Relaxed structures: amorphous Co41Fe40B14Ta5

A learned potential made each cell by melting and quenching, and DFT then relaxed it at 0 K.

A cell of the glass, with its volume free (14 B, 41 Co, 40 Fe and 5 Ta atoms), relaxed in r2SCAN:
100
Lattice="10.2887 0 0 0 10.2887 0 0 0 10.2887" pbc="T T T"
Fe 2.194 4.593 0
Fe 7.073 4.617 0.111
Fe 8.633 6.65 0.225
Fe 6.716 1.955 0.513
Co 9.841 2.093 0.546
B 2.047 8.839 0.458
Fe 9.891 4.664 0.656
Fe 3.464 0.367 0.755
Co 0.701 0.085 0.966
Fe 1.305 6.848 1.13
Co 6.139 6.706 1.176
Fe 9.816 8.462 1.218
Fe 3.848 8.187 1.299
Co 8.348 0.22 1.468
Fe 5.849 9.697 1.485
B 4.906 1.615 1.604
Fe 3.895 5.758 1.594
B 1.027 3.001 1.735
Co 3.185 3.136 1.742
Co 8.166 3.21 1.65
Fe 5.646 3.77 2.114
Co 1.675 4.882 2.309
Co 8.049 5.55 2.298
Co 1.861 1.223 2.587
Ta 7.62 8.149 2.731
Fe 1.878 8.938 2.691
Co 6.583 1.653 2.921
Co 9.956 4.126 2.995
Co 4.01 10.16 3.126
Ta 9.59 1.675 3.188
Fe 10.058 6.804 3.185
Co 2.549 6.85 3.381
Co 9.913 9.392 3.424
Fe 4.05 2.136 3.546
Fe 4.821 7.674 3.552
B 5.963 9.644 3.596
Fe 3.644 4.627 3.739
Co 5.891 5.536 3.659
Co 7.666 3.783 3.844
Co 7.833 0.043 4.141
Fe 1.612 2.899 4.228
B 9.157 5.128 4.509
Co 1.343 0.23 4.632
Co 7.81 6.512 4.625
Fe 1.161 5.271 4.685
B 7.713 2.01 4.86
B 4.731 9.449 4.86
Co 5.725 0.85 5.047
Fe 5.608 3.11 4.989
Co 0.887 7.803 5.114
Co 2.906 8.808 5.112
Co 6.569 8.645 5.292
Fe 9.637 3.288 5.355
B 4.927 4.932 5.412
Fe 8.946 8.59 5.612
Co 9.512 0.776 5.675
Fe 3.302 1.13 5.711
Fe 3.294 6.279 5.652
Co 3.214 3.668 5.819
B 4.619 7.994 5.834
Co 5.846 6.51 6.036
Ta 7.377 4.398 6.279
Fe 9.769 6.196 6.283
Co 1.142 1.918 6.607
B 7.705 6.879 6.594
Co 0.874 4.354 6.803
Fe 7.193 0.893 6.861
Fe 4.661 9.747 6.972
Fe 1.537 9.785 7.011
Co 4.981 2.095 7.184
B 0.146 8.069 7.24
Co 2.084 7.512 7.336
Co 4.937 4.564 7.417
Co 9.08 2.549 7.54
Fe 6.78 8.658 7.604
Co 4.448 7.184 7.794
Fe 9.127 9.821 7.804
Fe 2.683 3.042 8.025
Fe 2.715 5.324 7.954
Co 8.791 7.473 8.192
Fe 3.167 0.936 8.399
Fe 6.674 6.164 8.435
Fe 6.807 3.023 8.491
Fe 8.796 4.938 8.477
Fe 0.417 1.041 8.734
Co 0.531 6.169 8.908
Fe 0.449 3.559 8.951
Co 3.28 9.022 8.972
Ta 5.639 0.327 9.189
Co 0.604 8.674 9.237
Co 8.153 1.06 9.251
B 8.577 3.148 9.695
Co 4.813 5.483 9.739
Fe 2.879 6.928 9.715
Co 5.389 8.06 9.731
B 1.889 10.271 9.66
Ta 4.497 2.994 9.859
Fe 7.626 8.828 10.049
B 9.424 10.07 10.028
Co 1.931 2.082 10.288

A cell of the glass, with its volume free (14 B, 41 Co, 40 Fe and 5 Ta atoms), relaxed in r2SCAN:
100
Lattice="10.288 0 0 0 10.288 0 0 0 10.288" pbc="T T T"
Fe 5.126 7.544 0.096
B 4.579 0.969 0.169
Ta 1.251 0.21 0.256
Fe 6.709 2.218 0.287
Co 1.541 3.04 0.436
Co 8.364 4.381 0.396
Co 4.377 2.953 0.526
Co 1.144 5.818 0.607
Fe 4.529 5.294 0.811
Co 7.5 7.814 0.785
Co 10.247 8.293 0.859
Fe 3.793 9.546 1.089
Ta 8.391 0.062 1.202
Co 6.707 5.529 1.385
Fe 9.046 6.228 1.734
Fe 0.141 1.811 1.979
Co 2.769 4.315 1.989
B 5.416 6.936 2.025
Co 5.769 0.993 2.109
Co 8.168 2.546 2.103
Co 0.049 4.277 2.143
Ta 3.071 7.074 2.09
Co 5.826 8.925 2.074
Ta 3.18 1.654 2.205
B 0.122 9.88 2.367
Fe 5.487 3.352 2.524
Fe 2.088 9.342 2.649
Fe 0.639 7.252 2.937
Co 8.886 8.507 2.868
B 1.551 3.062 3.246
Fe 7.152 7.121 3.244
Fe 7.533 4.495 3.311
Co 4.988 5.43 3.361
Fe 4.214 9.946 3.718
Fe 9.053 0.582 3.829
Co 1.312 1.023 3.768
B 4.86 1.827 3.919
Fe 1.578 5.168 3.896
Co 4.93 7.72 3.948
Co 6.937 9.803 3.952
Fe 7.106 1.98 4.123
Fe 9.287 5.825 4.15
Fe 9.791 3.121 4.174
Co 3.483 3.604 4.276
Co 0.415 9.114 4.402
Co 2.65 7.725 4.665
B 2.302 9.76 4.802
Fe 5.648 3.716 5.092
Co 8.53 8.112 5.217
Fe 3.25 1.345 5.277
Co 6.869 6.134 5.278
Co 1.521 2.922 5.493
B 8.631 2.011 5.575
Fe 0.655 6.956 5.614
Fe 5.567 0.841 5.711
Co 8.102 4.093 5.717
Fe 4.496 6.156 5.674
Co 6.149 8.526 5.702
Fe 0.186 0.907 5.784
B 8.884 6.282 6.141
Co 0.055 4.675 6.158
Fe 3.934 9.184 6.191
B 9.819 9.27 6.247
Fe 8.009 0.095 6.261
Fe 2.437 5.119 6.272
Co 1.509 9.145 6.645
Co 6.919 2.357 6.798
Fe 3.946 3.171 6.96
Co 6.21 4.927 7.135
B 4.067 0.927 7.215
Co 2.737 7.25 7.304
Fe 1.938 1.054 7.405
Co 9.565 2.486 7.374
Fe 7.462 7.373 7.393
Co 9.738 7.713 7.473
B 4.119 5.356 7.616
Co 1.533 3.483 7.778
Fe 5.064 7.335 7.79
Fe 6.139 9.666 7.754
Co 8.702 5.26 7.892
Fe 10.016 0.1 8.195
Fe 0.954 6 8.178
Fe 5.44 1.577 8.587
Co 7.812 0.94 8.697
Co 7.603 3.421 8.725
Ta 3.632 9.523 8.816
B 0.843 1.976 8.969
Fe 5.284 3.933 8.965
Fe 1.034 8.491 9.022
Co 3.109 1.949 9.143
B 6.61 8.124 9.131
B 4.619 5.908 9.172
Co 8.474 8.934 9.207
Co 10.239 4.144 9.331
Co 6.8 5.974 9.327
Fe 2.843 4.594 9.358
Co 9.321 6.646 9.672
Fe 2.872 7.091 9.716
Fe 9.375 2.097 10.079
Fe 6.128 9.874 10.182

A cell of the glass, with its volume free (14 B, 41 Co, 40 Fe and 5 Ta atoms), relaxed in r2SCAN:
100
Lattice="10.2772 0 0 0 10.2772 0 0 0 10.2772" pbc="T T T"
Co 5.685 9.232 0.002
Fe 2.079 0.967 0.073
Co 7.947 5.15 0.178
Co 1.847 6.461 0.264
Fe 10.136 9.463 0.26
Co 6.171 3.072 0.354
Co 6.351 6.881 0.728
Co 9.796 7 0.657
Fe 4.398 5.025 0.849
Co 0.012 4.64 0.935
Co 4.756 1.068 1.108
Co 8.151 1.039 1.332
Fe 7.94 8.709 1.286
Fe 0.2 1.987 1.503
B 6.434 0.054 1.62
Fe 2.353 4.244 1.634
Co 8.428 3.366 1.689
B 1.43 8.087 1.675
B 4.561 3.144 1.778
Fe 3.412 9.435 1.812
Co 1.216 10.162 2.177
Fe 5.582 8.446 2.332
B 9.465 10.218 2.305
Co 2.849 2.031 2.446
Ta 6.362 4.955 2.415
Co 8.86 5.76 2.478
Co 0.947 6.254 2.47
Ta 3.531 6.753 2.542
Fe 6.487 2.2 2.697
Fe 9.799 8.219 2.822
Fe 0.57 3.772 3.168
Co 7.411 7.377 3.152
Fe 7.665 9.939 3.349
Fe 5.018 0.253 3.376
Fe 4.054 4.39 3.46
B 2.113 5.204 3.633
B 1.123 1.712 3.669
Fe 9.171 1.711 3.674
Co 1.755 8.226 3.797
Fe 8.535 3.976 4.013
Co 2.7 0.285 4.057
Co 4.037 8.557 4.322
Fe 4.274 2.292 4.588
Co 6.368 3.838 4.737
Co 5.238 6.221 4.696
Ta 0.198 9.98 4.673
Co 6.576 1.264 4.82
Ta 0.03 6.018 4.797
Co 7.605 5.987 4.906
Fe 6.287 8.708 4.886
Co 8.621 8.202 5.197
Fe 2.433 4.135 5.298
Co 2.656 6.621 5.298
Fe 0.251 3.241 5.534
B 4.62 4.254 5.497
Fe 8.203 0.08 5.804
Fe 2.154 1.583 5.884
Co 8.254 2.539 5.942
Fe 4.684 0.183 6.03
Fe 2.572 9.26 6.124
B 6.777 7.211 6.348
Fe 4.7 7.682 6.444
Co 0.598 7.947 6.367
B 3.79 2.994 6.541
Fe 8.649 4.689 6.581
Fe 5.852 2.483 6.689
Fe 10.185 1.09 6.842
Co 6.212 5.223 6.863
Co 3.819 5.247 7.054
Co 1.006 5.414 7.075
Co 8.709 6.949 7.159
Fe 6.699 9.287 7.464
Co 2.173 3.354 7.669
Fe 9.269 9.308 7.73
Fe 7.862 1.336 7.862
Co 9.977 3.167 7.872
Ta 2.648 7.321 7.936
Fe 3.409 1.214 8.068
Co 1.373 9.898 8.171
Co 4.206 9.235 8.257
B 1.271 1.662 8.353
Co 4.697 3.42 8.393
B 7.588 5.751 8.415
Co 5.95 7.309 8.412
Fe 7.493 3.61 8.536
Fe 0.322 7.568 8.786
Co 5.63 1.164 8.932
Fe 9.724 5.31 8.921
Fe 2.953 4.987 9.244
Fe 5.705 5.22 9.3
Co 9.825 1.245 9.447
Co 8.108 7.67 9.394
Fe 7.731 10.141 9.659
Fe 1.152 3.224 9.828
B 7.97 2.12 9.938
B 9.257 3.354 9.895
B 3.892 10.175 9.979
Co 3.571 2.761 10.225
Fe 4.191 7.346 10.234
Co 2.22 8.824 10.165

A cell of the glass, with its volume free (14 B, 41 Co, 40 Fe and 5 Ta atoms), relaxed in r2SCAN:
100
Lattice="10.2753 0 0 0 10.2753 0 0 0 10.2753" pbc="T T T"
Co 9.488 0.82 0.019
Fe 5.298 8.946 0.378
Co 7.527 9.659 0.397
Fe 2.866 9.248 0.515
Fe 1.626 1.255 0.565
Fe 1.391 5.012 0.789
Co 7.866 7.044 0.762
B 7.651 1.377 0.856
Fe 8.707 4.84 0.929
B 4.742 2.917 1.303
B 0.928 3.026 1.288
Co 3.941 4.841 1.342
Co 3.98 1.027 1.465
Co 9.255 2.605 1.553
B 2.4 6.64 1.553
Co 0.524 9.536 1.588
Fe 0.045 6.835 1.83
Co 6.811 2.925 1.882
Fe 6.365 5.36 1.945
B 8.841 8.515 1.93
Co 4.345 7.146 1.999
Co 6.119 0.367 2.2
Fe 2.663 2.897 2.214
B 2.35 0.175 2.377
Co 8.656 0.303 2.477
Co 6.786 8.35 2.47
B 8.152 4.288 2.808
Co 4.151 9.293 2.78
Fe 0.587 1.406 2.864
Fe 1.985 8.176 2.869
Co 8.359 6.36 3.043
Ta 0.271 4.254 3.14
B 4.644 5.439 3.161
Co 2.56 5.483 3.234
Co 4.656 3.386 3.297
Fe 8.612 2.563 3.798
Co 9.795 8.722 3.779
Fe 4.006 1.014 4.049
Fe 5.924 6.691 4.048
Fe 6.321 1.759 4.066
Fe 6.59 4.347 4.169
Fe 0.603 6.498 4.269
Co 3.617 7.444 4.439
Fe 1.85 10.166 4.449
Co 5.619 9.149 4.537
Fe 2.347 2.881 4.557
Co 7.683 10.193 4.562
Fe 7.846 7.69 4.887
Fe 9.883 1.055 5.122
B 1.753 4.836 5.088
Fe 4.106 4.975 5.093
Co 8.754 5.141 5.071
Fe 0.077 3.473 5.662
Co 1.37 8.188 5.668
Fe 7.697 2.838 5.909
Fe 4.954 2.991 5.877
B 9.784 7.342 5.867
Fe 3.805 9.088 6.114
Co 9.344 9.289 6.108
B 1.281 1.872 6.225
Fe 5.517 0.724 6.258
Co 3.179 1.274 6.257
Co 5.293 7.066 6.256
Co 6.576 5.026 6.422
Fe 2.8 6.321 6.37
Co 0.479 5.71 6.614
Co 6.807 8.77 6.71
Co 7.727 0.741 6.818
Co 2.436 3.753 6.81
Fe 1.284 10.144 6.946
Co 8.287 6.629 7.012
Co 8.831 4.21 7.539
Ta 9.687 1.786 7.785
B 0.6 3.969 7.815
Co 0.051 7.96 7.854
Co 6.607 2.848 7.965
Ta 4.529 5.037 7.978
Ta 2.473 7.983 8.142
Fe 4.373 2.304 8.188
Co 3.728 10.198 8.349
Fe 1.945 1.88 8.379
Fe 4.986 7.845 8.416
Fe 8.77 9.659 8.394
Fe 6.111 10.128 8.504
Co 1.953 5.286 8.68
Co 7.195 5.268 8.84
Fe 7.376 7.794 8.887
B 7.682 1.082 9.175
Ta 9.754 5.961 9.191
Co 1 9.882 9.265
Fe 0.198 3.35 9.726
B 3.469 1.238 9.818
Co 8.037 3.005 9.786
Fe 2.986 3.444 9.935
Fe 3.466 6.524 10.03
Fe 5.718 3.98 10.093
Fe 5.712 1.506 10.202
Fe 1.311 7.48 10.232
Co 9.532 8.46 10.206
Co 5.701 6.444 10.264
